Relaxed surfaces of Nb3Ga7O2Li2 (Pmma)

Miller indices refer to the conventional cell with roughly a = 3.8 Å, b = 3.8 Å, c = 25.1 Å. A slab's termination, or an adsorbate's site, needn't be the most stable one. Unless it was free, the lattice is the bulk crystal's, which may come from another functional.

A (001) slab (14 Ga, 4 Li, 6 Nb and 4 O atoms), relaxed in RPBE:
28
Lattice="3.9251 0 0 0 3.9187 0 0 0 39.7523" pbc="T T F"
Li 0 0.98 7.525
Li 1.963 2.939 7.454
O 1.963 0.98 7.833
O 0 2.939 7.844
Ga 1.963 0.98 9.659
Ga 0 2.939 9.674
Nb 0 0.98 11.601
Ga 1.963 2.939 12.135
Ga 0 2.939 13.946
Nb 1.963 0.98 14.274
Ga 0 0.98 16.432
Ga 1.963 2.939 16.43
Nb 0 2.939 18.654
Ga 1.963 0.98 18.914
Ga 1.963 2.939 20.838
Nb 0 0.98 21.099
Ga 1.963 0.98 23.322
Ga 0 2.939 23.321
Nb 1.963 2.939 25.479
Ga 0 0.98 25.807
Ga 1.963 0.98 27.617
Nb 0 2.939 28.151
Ga 0 0.98 30.079
Ga 1.963 2.939 30.093
O 0 0.98 31.909
O 1.963 2.939 31.919
Li 0 2.939 32.228
Li 1.963 0.98 32.298

A (001) slab with H added as an adsorbate (28 Ga, 1 H, 8 Li, 12 Nb and 8 O atoms), relaxed in RPBE with the first 44 atoms held:
57
Lattice="3.9251 3.9187 0 -3.9251 3.9187 0 0 0 39.7523" pbc="T T F"
Li -1.963 2.939 6.204
Li 1.963 2.939 6.204
Li 0 0.98 6.275
Li 0 4.898 6.275
O 0 2.939 6.594
O -1.963 4.898 6.583
O 1.963 4.898 6.583
O 0 6.858 6.594
Ga 0 2.939 8.424
Ga -1.963 4.898 8.409
Ga 1.963 4.898 8.409
Ga 0 6.858 8.424
Nb 0 0.98 10.351
Nb 0 4.898 10.351
Ga -1.963 2.939 10.885
Ga 1.963 2.939 10.885
Ga 0 2.939 12.696
Ga 0 6.858 12.696
Nb -1.963 4.898 13.024
Nb 1.963 4.898 13.024
Ga 0 0.98 15.182
Ga -1.963 2.939 15.18
Ga 1.963 2.939 15.18
Ga 0 4.898 15.182
Nb 0 2.939 17.404
Nb 0 6.858 17.404
Ga -1.963 4.898 17.664
Ga 1.963 4.898 17.664
Ga -1.963 2.939 19.588
Ga 1.963 2.939 19.588
Nb 0 0.98 19.849
Nb 0 4.898 19.849
Ga 0 2.939 22.071
Ga -1.963 4.898 22.072
Ga 1.963 4.898 22.072
Ga 0 6.858 22.071
Nb -1.963 2.939 24.229
Nb 1.963 2.939 24.229
Ga 0 0.98 24.557
Ga 0 4.898 24.557
Ga -1.963 4.898 26.367
Ga 1.963 4.898 26.367
Nb 0 2.939 26.901
Nb 0 6.858 26.901
Ga 0 0.98 28.522
Ga -1.962 2.939 28.85
Ga 1.962 2.939 28.85
Ga 0 4.899 28.956
O -1.962 2.939 30.676
O 1.962 2.939 30.676
O 0 4.898 30.818
Li 0 2.946 31.203
Li 0 6.851 31.203
Li -1.95 4.898 31.257
Li 1.95 4.898 31.257
O 0 0.979 31.999
H 0 0.979 32.969

A (001) slab (28 Ga, 8 Li, 12 Nb and 8 O atoms), relaxed in RPBE with the first 44 atoms held:
56
Lattice="3.9251 3.9187 0 -3.9251 3.9187 0 0 0 39.7523" pbc="T T F"
Li -1.963 2.939 6.204
Li 1.963 2.939 6.204
Li 0 0.98 6.275
Li 0 4.898 6.275
O 0 2.939 6.594
O -1.963 4.898 6.583
O 1.963 4.898 6.583
O 0 6.858 6.594
Ga 0 2.939 8.424
Ga -1.963 4.898 8.409
Ga 1.963 4.898 8.409
Ga 0 6.858 8.424
Nb 0 0.98 10.351
Nb 0 4.898 10.351
Ga -1.963 2.939 10.885
Ga 1.963 2.939 10.885
Ga 0 2.939 12.696
Ga 0 6.858 12.696
Nb -1.963 4.898 13.024
Nb 1.963 4.898 13.024
Ga 0 0.98 15.182
Ga -1.963 2.939 15.18
Ga 1.963 2.939 15.18
Ga 0 4.898 15.182
Nb 0 2.939 17.404
Nb 0 6.858 17.404
Ga -1.963 4.898 17.664
Ga 1.963 4.898 17.664
Ga -1.963 2.939 19.588
Ga 1.963 2.939 19.588
Nb 0 0.98 19.849
Nb 0 4.898 19.849
Ga 0 2.939 22.071
Ga -1.963 4.898 22.072
Ga 1.963 4.898 22.072
Ga 0 6.858 22.071
Nb -1.963 2.939 24.229
Nb 1.963 2.939 24.229
Ga 0 0.98 24.557
Ga 0 4.898 24.557
Ga -1.963 4.898 26.367
Ga 1.963 4.898 26.367
Nb 0 2.939 26.901
Nb 0 6.858 26.901
Ga 0 0.98 28.824
Ga -1.962 2.939 28.845
Ga 1.962 2.939 28.845
Ga 0 4.899 28.825
O 0 0.979 30.653
O -1.962 2.939 30.67
O 1.962 2.939 30.67
O 0 4.898 30.654
Li 0 2.938 30.975
Li -1.963 4.898 31.048
Li 1.963 4.898 31.048
Li 0 6.858 30.975
